Relaxed point defects in ZnTa2O6 (Pbcn)

Each is one defect in a periodic cell, named by the atoms that it adds and removes. Nearby atoms may have rearranged, and its site needn't be the most stable one. Unless it was free, the lattice is the bulk crystal's, which may come from another functional.

One interstitial Zn atom (O96Ta32Zn17, charge +2), loosely relaxed in r2SCAN:
145
Lattice="0 0 -10.118 9.4142 0 -5.059 0 -17.1189 0" pbc="T T T"
Zn 9.382 -15.451 -13.97
Ta 7.067 -12.325 -13.896
Zn 7.071 -6.79 -13.878
Ta 7.078 -0.973 -13.921
O 8.194 -10.746 -13.084
O 8.336 -2.212 -13.127
O 8.084 -16.535 -12.99
O 8.274 -13.531 -12.991
O 8.42 -7.961 -12.998
O 8.187 -4.975 -13.012
O 5.733 -9.086 -12.297
O 5.833 -3.583 -12.261
O 6.004 -0.62 -12.281
O 5.944 -12.108 -12.24
O 5.79 -14.901 -12.138
O 5.979 -6.33 -12.139
Ta 2.382 -16.158 -11.369
Ta 6.981 -16.236 -11.386
Ta 4.713 -13.342 -11.37
Zn 2.401 -10.34 -11.363
Ta 4.678 -7.548 -11.374
Ta 2.354 -4.75 -11.374
Ta 7.053 -4.772 -11.384
Zn 4.695 -1.786 -11.369
Zn 6.822 -10.274 -11.317
O 8.316 -15.004 -10.559
O 3.631 -14.895 -10.603
O 8.15 -6.366 -10.602
O 3.426 -6.322 -10.588
O 3.46 -12.154 -10.496
O 8.25 -12.22 -10.489
O 8.39 -9.247 -10.496
O 3.687 -9.142 -10.479
O 3.592 -3.581 -10.484
O 8.298 -3.609 -10.481
O 3.397 -0.605 -10.485
O 8.07 -0.632 -10.469
O 1.34 -16.535 -9.752
O 5.753 -7.949 -9.759
O 6.006 -16.533 -9.734
O 1.127 -13.533 -9.745
O 5.845 -13.508 -9.744
O 1.043 -7.928 -9.739
O 1.227 -4.963 -9.74
O 5.945 -4.971 -9.733
O 1.272 -10.762 -9.602
O 5.977 -10.772 -9.583
O 1.092 -2.22 -9.617
O 5.794 -2.221 -9.611
Ta 0.007 -9.464 -8.934
Zn 7.051 -6.757 -8.854
Ta 2.363 -0.979 -8.857
Zn 4.712 -15.353 -8.844
Ta 2.334 -12.341 -8.845
Ta 7.09 -12.338 -8.847
Ta 4.719 -9.475 -8.842
Zn 2.387 -6.76 -8.834
Ta 0.009 -3.767 -8.833
Ta 4.713 -3.768 -8.843
Ta 7.061 -0.98 -8.83
O 3.461 -10.779 -8.116
O 8.158 -10.762 -8.083
O 3.629 -2.222 -8.078
O 8.332 -2.22 -8.068
O 3.417 -16.533 -7.954
O 3.581 -13.513 -7.95
O 3.481 -4.972 -7.954
O 8.083 -16.536 -7.935
O 8.299 -13.531 -7.949
O 3.681 -7.952 -7.927
O 8.387 -7.929 -7.935
O 8.198 -4.965 -7.946
O 1.18 -12.222 -7.206
O 5.962 -12.157 -7.201
O 1.047 -9.256 -7.181
O 5.745 -9.146 -7.203
O 1.127 -3.61 -7.205
O 5.834 -3.582 -7.202
O 1.355 -0.633 -7.216
O 6.024 -0.604 -7.203
O 1.107 -15.007 -7.131
O 5.792 -14.896 -7.089
O 1.285 -6.37 -7.083
O 6.007 -6.326 -7.1
Zn 2.626 -10.29 -6.376
Ta 2.441 -16.236 -6.303
Ta 7.037 -16.158 -6.319
Ta 0.005 -13.657 -6.317
Ta 4.71 -13.341 -6.32
Zn 0.014 -10.814 -6.304
Zn 7.041 -10.336 -6.322
Ta 0.01 -7.558 -6.308
Ta 4.75 -7.548 -6.31
Ta 2.372 -4.773 -6.303
Ta 7.07 -4.752 -6.31
Zn 4.726 -1.786 -6.319
Zn 0.004 -1.736 -6.313
O 3.634 -14.899 -5.552
O 8.326 -14.912 -5.552
O 3.479 -12.1 -5.456
O 3.452 -6.328 -5.545
O 8.154 -6.33 -5.526
O 8.2 -12.145 -5.403
O 8.373 -9.151 -5.441
O 3.695 -9.084 -5.387
O 3.591 -3.581 -5.426
O 8.299 -3.579 -5.42
O 3.42 -0.618 -5.405
O 8.1 -0.603 -5.411
O 1.339 -16.532 -4.698
O 6.033 -16.512 -4.68
O 1.156 -13.524 -4.709
O 5.829 -13.494 -4.665
O 1.013 -7.957 -4.675
O 5.762 -7.928 -4.684
O 1.238 -4.973 -4.675
O 5.939 -4.959 -4.683
O 1.233 -10.747 -4.591
O 1.087 -2.21 -4.56
O 5.799 -2.216 -4.551
O 6.008 -10.739 -4.526
Zn 4.71 -15.36 -3.786
Ta 2.356 -12.326 -3.789
Ta 4.714 -9.492 -3.783
Zn 2.36 -6.781 -3.803
Ta 0.001 -3.767 -3.793
Ta 4.711 -3.765 -3.784
Ta 2.346 -0.972 -3.766
Zn 0.034 -15.452 -3.722
Ta 0.012 -9.46 -3.681
O 3.422 -10.742 -3.044
O 3.622 -2.217 -3.017
O 3.389 -16.513 -2.89
O 3.598 -13.498 -2.912
O 3.666 -7.928 -2.882
O 3.484 -4.962 -2.887
O 1.226 -12.152 -2.17
O 1.322 -0.603 -2.158
O 1.058 -9.154 -2.113
O 1.126 -3.58 -2.15
O 1.094 -14.915 -2.021
O 1.273 -6.331 -2.033
Ta 0.003 -13.361 -1.257
Zn 0.005 -1.756 -1.254
Ta 0.008 -7.523 -1.247

One interstitial Zn atom (O96Ta32Zn17), loosely relaxed in r2SCAN:
145
Lattice="0 0 -10.118 9.4142 0 -5.059 0 -17.1189 0" pbc="T T T"
Zn 9.382 -15.435 -13.967
Ta 9.409 -9.465 -14.001
Ta 7.064 -12.328 -13.887
Zn 7.061 -6.765 -13.878
Ta 9.413 -3.767 -13.891
O 8.192 -10.741 -13.086
O 8.329 -2.203 -13.127
O 8.078 -16.529 -12.991
O 8.263 -13.533 -12.985
O 8.402 -7.954 -13.005
O 8.172 -4.979 -13.025
O 5.726 -9.082 -12.295
O 5.829 -3.577 -12.261
O 6.004 -0.619 -12.276
O 5.955 -12.074 -12.207
O 5.786 -14.904 -12.143
O 5.962 -6.325 -12.135
Ta 6.986 -16.218 -11.381
Ta 2.379 -16.147 -11.369
Ta 4.71 -13.328 -11.382
Zn 2.389 -10.369 -11.364
Ta 4.669 -7.552 -11.378
Ta 9.413 -7.561 -11.374
Ta 2.346 -4.752 -11.373
Ta 7.049 -4.769 -11.383
Zn 4.693 -1.787 -11.367
Zn 6.813 -10.294 -11.317
O 3.626 -14.9 -10.597
O 8.143 -6.365 -10.606
O 3.419 -6.325 -10.587
O 8.32 -15.021 -10.542
O 8.229 -12.21 -10.506
O 3.446 -12.145 -10.509
O 8.379 -9.24 -10.497
O 3.673 -9.145 -10.482
O 3.587 -3.58 -10.484
O 8.291 -3.605 -10.479
O 3.395 -0.605 -10.484
O 8.066 -0.634 -10.468
O 1.333 -16.534 -9.755
O 5.743 -7.948 -9.759
O 6.002 -16.53 -9.733
O 1.12 -13.538 -9.743
O 5.842 -13.517 -9.744
O 1.035 -7.922 -9.742
O 1.229 -4.961 -9.728
O 5.947 -4.974 -9.72
O 1.253 -10.765 -9.599
O 5.965 -10.772 -9.573
O 1.086 -2.211 -9.618
O 5.79 -2.217 -9.607
Zn 7.038 -6.745 -8.861
Ta 9.413 -3.768 -8.852
Ta 2.359 -0.975 -8.857
Zn 4.706 -15.332 -8.844
Ta 2.337 -12.355 -8.843
Ta 7.082 -12.353 -8.845
Ta 4.71 -9.478 -8.845
Zn 2.375 -6.751 -8.832
Ta 4.706 -3.773 -8.843
Ta 7.054 -0.974 -8.828
O 3.45 -10.773 -8.118
O 8.162 -10.765 -8.09
O 3.622 -2.217 -8.078
O 8.327 -2.211 -8.066
O 3.411 -16.529 -7.954
O 3.466 -4.973 -7.964
O 8.182 -4.961 -7.956
O 8.08 -16.533 -7.931
O 3.573 -13.518 -7.943
O 8.293 -13.537 -7.943
O 3.669 -7.949 -7.928
O 8.376 -7.92 -7.946
O 1.185 -12.21 -7.182
O 5.968 -12.144 -7.179
O 1.037 -9.241 -7.192
O 5.739 -9.145 -7.206
O 1.118 -3.604 -7.204
O 5.824 -3.579 -7.2
O 1.347 -0.633 -7.218
O 6.019 -0.603 -7.202
O 1.093 -15.022 -7.143
O 5.787 -14.9 -7.092
O 1.271 -6.366 -7.084
O 5.994 -6.325 -7.101
Zn 2.61 -10.295 -6.374
Ta 2.43 -16.219 -6.306
Ta 7.037 -16.146 -6.317
Ta 0.001 -13.642 -6.314
Ta 4.706 -13.328 -6.305
Zn 0.005 -10.809 -6.311
Zn 7.024 -10.369 -6.329
Ta 4.742 -7.552 -6.31
Ta 9.41 -7.529 -6.313
Ta 2.363 -4.769 -6.304
Ta 7.064 -4.752 -6.312
Zn 4.72 -1.787 -6.321
Zn -0.001 -1.736 -6.313
O 3.45 -6.326 -5.552
O 3.627 -14.904 -5.545
O 8.321 -14.913 -5.548
O 3.458 -12.073 -5.481
O 8.359 -9.153 -5.455
O 8.149 -6.33 -5.532
O 8.178 -12.131 -5.42
O 3.687 -9.082 -5.391
O 3.582 -3.579 -5.422
O 8.289 -3.577 -5.417
O 3.408 -0.619 -5.41
O 8.094 -0.601 -5.41
O 1.335 -16.529 -4.694
O 6.026 -16.509 -4.68
O 1.151 -13.533 -4.702
O 5.82 -13.494 -4.663
O 1.01 -7.953 -4.683
O 5.757 -7.92 -4.683
O 1.24 -4.981 -4.659
O 5.943 -4.963 -4.667
O 1.219 -10.741 -4.596
O 1.083 -2.204 -4.559
O 5.792 -2.206 -4.555
O 5.992 -10.734 -4.525
Zn 4.706 -15.347 -3.786
Ta 2.351 -12.327 -3.8
Ta 4.708 -9.494 -3.785
Zn 2.348 -6.763 -3.808
Ta 4.704 -3.77 -3.783
Ta 2.344 -0.968 -3.767
Ta 7.066 -0.967 -3.801
Zn 0.033 -15.431 -3.716
Ta 0.002 -9.461 -3.684
O 3.424 -10.736 -3.046
O 3.62 -2.207 -3.014
O 3.388 -16.509 -2.89
O 3.594 -13.495 -2.907
O 3.655 -7.919 -2.886
O 3.468 -4.965 -2.9
O 1.319 -0.602 -2.158
O 1.236 -12.134 -2.148
O 1.053 -9.151 -2.113
O 1.121 -3.576 -2.148
O 1.093 -14.913 -2.02
O 1.262 -6.33 -2.034
Ta 0 -13.333 -1.254
Zn 0 -1.755 -1.254

One interstitial Zn atom (O96Ta32Zn17, charge +1, atomic moments summing to 0.8 μB), loosely relaxed in r2SCAN:
145
Lattice="0 0 -10.118 9.4142 0 -5.059 0 -17.1189 0" pbc="T T T"
Zn 9.384 -15.445 -13.968
Ta 7.068 -12.328 -13.893
Zn 7.069 -6.783 -13.879
Ta 7.077 -0.971 -13.92
O 8.196 -10.743 -13.086
O 8.336 -2.21 -13.127
O 8.084 -16.535 -12.989
O 8.271 -13.534 -12.987
O 8.415 -7.957 -13.002
O 8.184 -4.976 -13.018
O 5.734 -9.085 -12.297
O 5.834 -3.582 -12.261
O 6.008 -0.622 -12.278
O 5.952 -12.094 -12.223
O 5.79 -14.907 -12.14
O 5.975 -6.329 -12.138
Ta 2.383 -16.152 -11.369
Ta 6.984 -16.227 -11.382
Ta 4.714 -13.332 -11.375
Zn 2.398 -10.355 -11.363
Ta 4.678 -7.553 -11.375
Ta 2.354 -4.752 -11.375
Ta 7.054 -4.773 -11.383
Zn 4.697 -1.788 -11.368
Zn 6.822 -10.282 -11.316
O 8.32 -15.015 -10.554
O 3.632 -14.9 -10.6
O 8.151 -6.367 -10.604
O 3.426 -6.324 -10.588
O 8.243 -12.216 -10.498
O 3.456 -12.148 -10.503
O 8.388 -9.244 -10.496
O 3.683 -9.143 -10.48
O 3.594 -3.582 -10.485
O 8.299 -3.608 -10.481
O 3.398 -0.607 -10.485
O 8.07 -0.635 -10.468
O 1.34 -16.536 -9.753
O 5.752 -7.949 -9.759
O 6.006 -16.534 -9.733
O 1.128 -13.538 -9.743
O 5.846 -13.514 -9.746
O 1.042 -7.926 -9.741
O 1.231 -4.964 -9.736
O 5.948 -4.972 -9.728
O 1.266 -10.763 -9.602
O 5.974 -10.771 -9.579
O 1.093 -2.217 -9.617
O 5.795 -2.22 -9.609
Ta 0.005 -9.469 -8.938
Zn 7.05 -6.755 -8.857
Ta 2.364 -0.977 -8.857
Zn 4.712 -15.344 -8.845
Ta 2.339 -12.352 -8.842
Ta 7.087 -12.349 -8.847
Ta 4.718 -9.481 -8.843
Zn 2.385 -6.758 -8.833
Ta 0.009 -3.767 -8.834
Ta 4.713 -3.77 -8.843
Ta 7.061 -0.977 -8.828
O 3.46 -10.775 -8.115
O 8.163 -10.763 -8.085
O 3.628 -2.221 -8.078
O 8.332 -2.217 -8.067
O 3.418 -16.533 -7.954
O 3.479 -4.974 -7.959
O 8.195 -4.965 -7.951
O 8.085 -16.537 -7.933
O 3.58 -13.518 -7.945
O 8.298 -13.536 -7.946
O 3.679 -7.952 -7.927
O 8.387 -7.926 -7.941
O 1.185 -12.218 -7.193
O 5.968 -12.15 -7.19
O 1.046 -9.248 -7.187
O 5.746 -9.145 -7.205
O 1.127 -3.609 -7.205
O 5.832 -3.582 -7.201
O 1.355 -0.636 -7.216
O 6.025 -0.607 -7.201
O 1.104 -15.017 -7.134
O 5.793 -14.902 -7.09
O 1.282 -6.369 -7.083
O 6.004 -6.327 -7.1
Zn 2.621 -10.289 -6.376
Ta 2.439 -16.227 -6.304
Ta 7.039 -16.152 -6.317
Ta 0.005 -13.649 -6.315
Ta 4.712 -13.332 -6.313
Zn 0.013 -10.813 -6.309
Zn 7.038 -10.352 -6.326
Ta 0.009 -7.563 -6.311
Ta 4.75 -7.553 -6.31
Ta 2.372 -4.773 -6.303
Ta 7.072 -4.753 -6.311
Zn 4.726 -1.787 -6.319
Zn 0.005 -1.737 -6.313
O 3.636 -14.906 -5.549
O 8.328 -14.917 -5.549
O 3.473 -12.09 -5.468
O 3.454 -6.328 -5.548
O 8.155 -6.33 -5.529
O 8.192 -12.139 -5.414
O 8.37 -9.151 -5.448
O 3.694 -9.084 -5.388
O 3.591 -3.58 -5.426
O 8.299 -3.579 -5.419
O 3.416 -0.62 -5.407
O 8.101 -0.605 -5.41
O 1.339 -16.532 -4.696
O 6.033 -16.513 -4.679
O 1.157 -13.53 -4.706
O 5.83 -13.498 -4.665
O 1.015 -7.956 -4.679
O 5.762 -7.925 -4.684
O 1.242 -4.976 -4.67
O 5.943 -4.961 -4.678
O 1.23 -10.744 -4.595
O 1.088 -2.209 -4.559
O 5.8 -2.213 -4.552
O 6.003 -10.736 -4.528
Zn 4.711 -15.353 -3.785
Ta 2.358 -12.329 -3.794
Ta 4.714 -9.498 -3.784
Zn 2.359 -6.777 -3.806
Ta 0.002 -3.767 -3.793
Ta 4.712 -3.767 -3.784
Ta 2.348 -0.97 -3.766
Zn 0.036 -15.444 -3.72
Ta 0.011 -9.466 -3.683
O 3.427 -10.739 -3.042
O 3.623 -2.214 -3.016
O 3.392 -16.514 -2.889
O 3.598 -13.502 -2.908
O 3.665 -7.925 -2.883
O 3.48 -4.964 -2.892
O 1.235 -12.145 -2.158
O 1.323 -0.604 -2.158
O 1.059 -9.153 -2.113
O 1.127 -3.579 -2.149
O 1.096 -14.918 -2.021
O 1.271 -6.331 -2.034
Ta 0.004 -13.347 -1.255
Ta 0.006 -7.528 -1.251
Zn 0.006 -1.757 -1.253
